Relaxed crystal structures

Li3TeS3Cl (R3m), relaxed in r2SCAN+rVV10:
{"group": "R3m", "cell": {"a": 7.557, "c": 10.897}, "sites": [["Li", "9b", 0.1596, 0.8404, 0], ["Te", "3a", 0, 0, 0.6743], ["S", "9b", 0.1612, 0.8388, 0.7727], ["Cl", "3a", 0, 0, 0.3437]]}

Cu3TeSe3Cl (R3m), relaxed in r2SCAN+rVV10:
{"group": "R3m", "cell": {"a": 7.65, "c": 10.585}, "sites": [["Cu", "9b", 0.152, 0.848, 0], ["Te", "3a", 0, 0, 0.6549], ["Se", "9b", 0.1699, 0.8301, 0.7711], ["Cl", "3a", 0, 0, 0.3413]]}

Cu3TeS3Br (R3m), relaxed in r2SCAN+rVV10:
{"group": "R3m", "cell": {"a": 7.359, "c": 10.359}, "sites": [["Cu", "9b", 0.1317, 0.8683, 0], ["Te", "3a", 0, 0, 0.6606], ["S", "9b", 0.1639, 0.8361, 0.7783], ["Br", "3a", 0, 0, 0.3419]]}

Cu3TeS3I (R3m), relaxed in r2SCAN+rVV10:
{"group": "R3m", "cell": {"a": 7.457, "c": 10.567}, "sites": [["Cu", "9b", 0.1249, 0.8751, 0], ["Te", "3a", 0, 0, 0.6604], ["S", "9b", 0.1617, 0.8383, 0.7785], ["I", "3a", 0, 0, 0.3383]]}

LiCu3BrCl3 (R3m), relaxed in r2SCAN+rVV10:
{"group": "R3m", "cell": {"a": 7.67, "c": 9.386}, "sites": [["Cu", "9b", 0.1593, 0.8407, 0], ["Li", "3a", 0, 0, 0.681], ["Cl", "9b", 0.1683, 0.8317, 0.7542], ["Br", "3a", 0, 0, 0.4175]]}

LiCu3Br3Cl (R3m), relaxed in r2SCAN+rVV10:
{"group": "R3m", "cell": {"a": 7.871, "c": 9.709}, "sites": [["Cu", "9b", 0.1724, 0.8276, 0], ["Li", "3a", 0, 0, 0.6499], ["Br", "9b", 0.1681, 0.8319, 0.7492], ["Cl", "3a", 0, 0, 0.4086]]}
